Relaxed structures: Pca21 Bi2MoO6(100) on P63mc GaN(11-20)

1 cell of Bi2MoO6(100) on 3 of GaN(11-20), with [001] along [1-100]; the film is strained by +0.7% and −3.9% in the plane and +2.0% along its normal. The learned potential PET-MAD placed the film on the substrate, for up to three pairs of terminations. DFT then relaxed up to 6 Å on each side of the interface, with the rest of the substrate held and the rest of the film rigid, and the same atoms of each slab alone.

The interface (28 Bi, 72 Ga, 14 Mo, 72 N and 84 O atoms), relaxed in r2SCAN+rVV10:
270
Lattice="0 5.512 0 -15.5482 0 0 0 0 53.76" pbc="T T F"
N -12.298 0.934 7.035
N -7.115 0.934 7.035
N -1.933 0.934 7.035
N -14.89 4.575 7.035
N -9.708 4.575 7.035
N -4.525 4.575 7.035
Ga -10.491 0.725 7.263
Ga -5.309 0.725 7.263
Ga -0.126 0.725 7.263
Ga -13.083 4.783 7.261
Ga -7.901 4.783 7.261
Ga -2.718 4.783 7.261
N -14.906 1.835 8.622
N -9.723 1.835 8.622
N -4.54 1.835 8.622
Ga -12.957 1.857 8.584
Ga -7.774 1.857 8.584
Ga -2.591 1.857 8.584
N -12.315 3.675 8.622
Ga -10.367 3.653 8.583
N -7.133 3.675 8.622
Ga -5.184 3.653 8.583
N -1.95 3.675 8.622
Ga -0.002 3.653 8.583
N -12.325 0.927 10.211
Ga -10.371 0.911 10.239
N -7.143 0.927 10.211
Ga -5.188 0.911 10.239
N -1.96 0.927 10.211
Ga -0.005 0.911 10.239
N -14.917 4.583 10.211
Ga -12.962 4.6 10.239
N -9.734 4.583 10.211
Ga -7.779 4.6 10.239
N -4.551 4.583 10.211
Ga -2.597 4.6 10.239
N -14.909 1.837 11.806
Ga -12.957 1.837 11.806
N -9.727 1.837 11.806
Ga -7.774 1.837 11.806
N -4.544 1.837 11.806
Ga -2.592 1.837 11.806
N -12.318 3.675 11.806
Ga -10.366 3.675 11.806
N -7.135 3.675 11.806
Ga -5.183 3.675 11.806
N -1.953 3.675 11.806
Ga 0 3.675 11.806
N -12.318 0.919 13.397
Ga -10.366 0.919 13.397
N -7.135 0.919 13.397
Ga -5.183 0.919 13.397
N -1.953 0.919 13.397
Ga 0 0.919 13.397
N -14.909 4.593 13.397
Ga -12.957 4.593 13.397
N -9.727 4.593 13.397
Ga -7.774 4.593 13.397
N -4.544 4.593 13.397
Ga -2.592 4.593 13.397
N -14.909 1.837 14.988
Ga -12.957 1.837 14.988
N -9.727 1.837 14.988
Ga -7.774 1.837 14.988
N -4.544 1.837 14.988
Ga -2.592 1.837 14.988
N -12.318 3.675 14.988
Ga -10.366 3.675 14.988
N -7.135 3.675 14.988
Ga -5.183 3.675 14.988
N -1.953 3.675 14.988
Ga 0 3.675 14.988
N -12.318 0.919 16.579
Ga -10.366 0.919 16.579
N -7.135 0.919 16.579
Ga -5.183 0.919 16.579
N -1.953 0.919 16.579
Ga 0 0.919 16.579
N -14.909 4.593 16.579
Ga -12.957 4.593 16.579
N -9.727 4.593 16.579
Ga -7.774 4.593 16.579
N -4.544 4.593 16.579
Ga -2.592 4.593 16.579
N -14.909 1.837 18.171
Ga -12.957 1.837 18.171
N -9.727 1.837 18.171
Ga -7.774 1.837 18.171
N -4.544 1.837 18.171
Ga -2.592 1.837 18.171
N -12.318 3.675 18.171
Ga -10.366 3.675 18.171
N -7.135 3.675 18.171
Ga -5.183 3.675 18.171
N -1.953 3.675 18.171
Ga 0 3.675 18.171
N -4.535 4.609 19.735
N -12.32 0.912 19.757
Ga -10.366 0.917 19.762
N -7.134 0.921 19.763
Ga -5.184 0.927 19.754
N -1.951 0.923 19.777
Ga 0.001 0.918 19.763
N -14.909 4.594 19.756
Ga -12.955 4.589 19.76
N -9.726 4.594 19.754
Ga -7.776 4.597 19.759
Ga -2.586 4.596 19.767
Ga -12.955 1.828 21.341
N -9.736 1.826 21.344
N -4.535 1.864 21.329
Ga -15.537 3.661 21.325
N -12.327 3.668 21.339
Ga -10.377 3.66 21.322
N -7.137 3.681 21.349
Ga -5.188 3.693 21.3
N -14.915 1.819 21.358
Ga -7.789 1.844 21.351
Ga -2.586 1.846 21.369
N -1.943 3.686 21.374
N -12.296 0.898 22.944
N -7.134 0.912 22.936
Ga -5.204 0.957 22.914
N -14.875 4.591 22.932
N -9.744 4.585 22.928
Ga -7.818 4.609 22.944
N -4.532 4.651 22.861
Ga -15.535 0.889 22.992
Ga -10.343 0.903 22.994
N -1.95 0.924 23.006
Ga -12.915 4.589 22.984
Ga -2.59 4.61 22.98
Ga -13.031 1.975 24.348
Ga -10.451 3.448 24.319
Ga -0.016 3.464 24.288
Ga -5.335 3.689 24.303
N -4.577 1.977 24.442
N -14.854 1.79 24.535
N -9.669 1.793 24.532
Ga -7.808 1.866 24.494
Ga -2.665 1.913 24.507
N -12.269 3.651 24.517
N -7.219 3.701 24.516
N -1.852 3.663 24.533
O -4.767 4.91 25.645
O -6.688 1.322 26.032
O -2.978 1.298 26.325
Mo -4.896 1 26.398
Bi -7.38 4.085 26.946
Bi -2.278 4.15 26.859
O -4.892 2.996 27.575
O -8.758 2.69 27.72
O -0.919 2.786 27.77
O -8.87 5.362 27.768
O -0.823 5.431 27.75
O -4.988 0.379 28.064
O -12.848 5.052 28.086
O -11.418 1.92 28.214
Bi -10.185 3.826 28.934
Bi -1.98 1.261 29.022
Mo -12.663 0.974 29.055
O -3.087 4.402 29.093
Bi -7.794 1.16 29.182
O -14.332 1.592 29.242
Mo -4.812 3.819 29.194
Bi -15.235 3.994 29.157
O -6.605 4.22 29.34
O -4.604 2.444 30.245
O -9.016 2.627 30.428
O -12.339 2.976 30.409
O -8.96 5.382 30.529
O -0.955 5.495 30.492
O -12.126 0.267 30.635
O -0.955 2.709 30.559
O -4.725 5.201 30.941
O -6.633 1.589 31.568
O -14.333 4.489 31.566
Bi -7.657 3.825 31.788
Bi -15.281 1.13 31.875
Mo -12.646 3.866 31.88
Mo -4.911 1.111 31.984
Bi -2.188 3.857 32.002
Bi -10.09 1.024 32.062
O -3.141 1.66 32.227
O -10.937 4.334 32.33
O -12.979 2.55 33.023
O -5.164 3.069 33.116
O -8.706 2.637 33.284
O -0.944 5.45 33.293
O -0.942 2.691 33.368
O -8.703 5.393 33.379
O -5.158 0.315 33.549
O -12.978 5.304 33.641
O -10.935 1.575 34.333
O -3.143 4.413 34.438
Bi -2.215 1.11 34.634
Bi -9.987 3.819 34.614
Mo -4.883 3.871 34.676
Mo -12.652 1.108 34.775
Bi -7.538 1.08 34.848
Bi -15.318 3.886 34.828
O -14.39 1.645 35.056
O -6.614 4.313 35.097
O -4.628 2.525 35.789
O -12.355 3.033 35.934
O -8.83 2.625 36.087
O -1.05 5.439 36.093
O -1.051 2.685 36.157
O -8.831 5.38 36.162
O -12.356 0.279 36.315
O -4.622 5.282 36.458
O -6.611 1.553 37.151
O -14.39 4.4 37.191
Bi -15.319 1.131 37.419
Bi -7.544 3.842 37.405
Mo -12.653 3.865 37.472
Bi -9.985 1.066 37.635
Mo -4.88 1.115 37.572
Bi -2.214 3.866 37.615
O -3.141 1.66 37.813
O -10.937 4.334 37.916
O -12.979 2.55 38.609
O -5.164 3.069 38.701
O -8.706 2.637 38.87
O -0.944 5.45 38.879
O -0.942 2.691 38.954
O -8.703 5.393 38.964
O -5.158 0.315 39.135
O -12.978 5.304 39.227
O -10.935 1.575 39.918
O -3.143 4.413 40.024
Bi -2.215 1.11 40.22
Bi -9.987 3.819 40.199
Mo -4.883 3.871 40.261
Mo -12.63 1.111 40.371
Bi -7.663 1.12 40.438
Bi -15.295 3.863 40.406
O -14.347 1.713 40.721
O -6.572 4.326 40.731
O -4.5 2.572 41.44
O -12.155 3.043 41.517
O -8.947 2.616 41.705
O -1.036 2.692 41.746
O -1.03 5.442 41.697
O -12.283 0.246 41.849
O -8.956 5.411 41.814
O -4.557 5.371 42.082
O -6.633 1.648 42.502
O -14.308 4.373 42.935
Bi -15.283 1.2 43.059
Mo -5.012 1.197 43.106
Mo -12.641 3.707 43.112
Bi -7.642 3.782 43.084
Bi -2.088 3.962 43.23
Bi -10.03 0.965 43.363
O -3.335 1.638 43.837
O -11.305 4.552 43.931
O -12.866 2.267 44.058
O -5.469 3.111 44.227
O -0.996 5.473 44.426
O -8.469 2.317 44.45
O -0.919 2.633 44.475
O -5.709 0.357 44.578
O -8.675 5.224 44.647
Bi -2.154 1.263 45.592
O -3.398 4.673 45.677
Bi -7.459 0.96 45.768
Mo -4.939 3.758 45.834
O -4.528 2.304 46.683
O -6.306 4.452 46.708

The strained slab of Pca21 Bi2MoO6(100) alone (28 Bi, 14 Mo and 84 O atoms), relaxed in r2SCAN+rVV10:
126
Lattice="0 5.512 0 -15.5482 0 0 0 0 34.56" pbc="T T F"
O -6.317 1.691 6.69
O -4.518 5.059 6.739
Mo -4.955 1.004 7.574
Bi -7.495 3.695 7.633
O -3.416 1.925 7.741
Bi -2.177 3.994 7.803
O -8.686 2.458 8.774
O -5.709 3.107 8.811
O -0.94 5.37 8.919
O -1.009 2.704 8.971
O -8.468 5.062 8.952
O -5.504 0.358 9.172
O -12.866 4.999 9.322
O -11.308 1.782 9.466
O -3.352 4.404 9.563
Bi -10.035 3.724 10.055
Bi -2.092 1.187 10.169
Mo -12.65 0.929 10.262
Bi -7.664 1.016 10.347
Bi -15.299 3.945 10.334
Mo -5.028 3.939 10.283
O -14.312 1.597 10.405
O -6.637 4.394 10.904
O -4.556 2.592 11.291
O -8.995 2.642 11.602
O -12.304 2.978 11.561
O -1.03 5.431 11.649
O -1.022 2.665 11.698
O -9 5.36 11.694
O -12.184 0.263 11.877
O -4.488 5.304 11.959
O -6.561 1.547 12.668
O -14.358 4.447 12.705
Bi -15.301 1.086 12.996
Mo -12.642 3.854 13.03
Bi -7.697 3.869 12.988
Mo -4.873 1.093 13.132
Bi -10.097 1.034 13.2
Bi -2.199 3.833 13.187
O -3.138 1.645 13.381
O -10.935 4.319 13.483
O -12.976 2.535 14.177
O -5.161 3.054 14.269
O -8.703 2.622 14.438
O -0.942 5.434 14.447
O -0.939 2.676 14.522
O -8.7 5.378 14.532
O -5.155 0.3 14.702
O -12.975 5.289 14.794
O -10.932 1.56 15.486
O -3.14 4.398 15.592
Bi -2.212 1.095 15.788
Bi -9.985 3.804 15.767
Mo -4.88 3.856 15.829
Mo -12.65 1.093 15.929
Bi -7.535 1.065 16.001
Bi -15.315 3.87 15.981
O -14.387 1.63 16.21
O -6.611 4.298 16.25
O -4.625 2.51 16.942
O -12.353 3.018 17.087
O -8.827 2.61 17.24
O -1.047 5.424 17.246
O -1.048 2.67 17.31
O -8.828 5.365 17.316
O -12.354 0.264 17.469
O -4.62 5.267 17.612
O -6.608 1.538 18.305
O -14.387 4.385 18.344
Bi -15.316 1.116 18.573
Mo -12.65 3.85 18.625
Bi -7.542 3.826 18.559
Mo -4.878 1.1 18.726
Bi -9.982 1.051 18.789
Bi -2.211 3.851 18.769
O -3.138 1.645 18.966
O -10.935 4.319 19.069
O -12.976 2.535 19.762
O -5.161 3.054 19.855
O -8.703 2.622 20.023
O -0.942 5.434 20.032
O -0.939 2.676 20.108
O -8.7 5.378 20.118
O -5.155 0.3 20.288
O -12.975 5.289 20.38
O -10.932 1.56 21.072
O -3.14 4.398 21.177
Bi -2.212 1.095 21.373
Bi -9.985 3.804 21.353
Mo -4.88 3.856 21.415
Mo -12.627 1.096 21.525
Bi -7.66 1.105 21.591
Bi -15.292 3.848 21.559
O -14.344 1.698 21.875
O -6.569 4.311 21.884
O -4.497 2.557 22.594
O -12.152 3.028 22.67
O -8.944 2.601 22.859
O -1.033 2.677 22.9
O -1.027 5.427 22.85
O -12.28 0.231 23.002
O -8.953 5.396 22.967
O -4.554 5.356 23.235
O -6.63 1.633 23.656
O -14.305 4.358 24.089
Bi -15.28 1.185 24.212
Bi -7.639 3.766 24.238
Mo -5.01 1.182 24.259
Mo -12.638 3.692 24.266
Bi -2.085 3.947 24.383
Bi -10.027 0.95 24.517
O -3.332 1.623 24.99
O -11.302 4.537 25.085
O -12.863 2.252 25.212
O -5.466 3.096 25.381
O -8.466 2.301 25.604
O -0.917 2.618 25.629
O -0.993 5.458 25.58
O -5.706 0.342 25.732
O -8.672 5.209 25.8
Bi -2.151 1.248 26.746
O -3.396 4.658 26.831
Bi -7.457 0.945 26.922
Mo -4.936 3.743 26.987
O -4.525 2.289 27.836
O -6.303 4.437 27.862
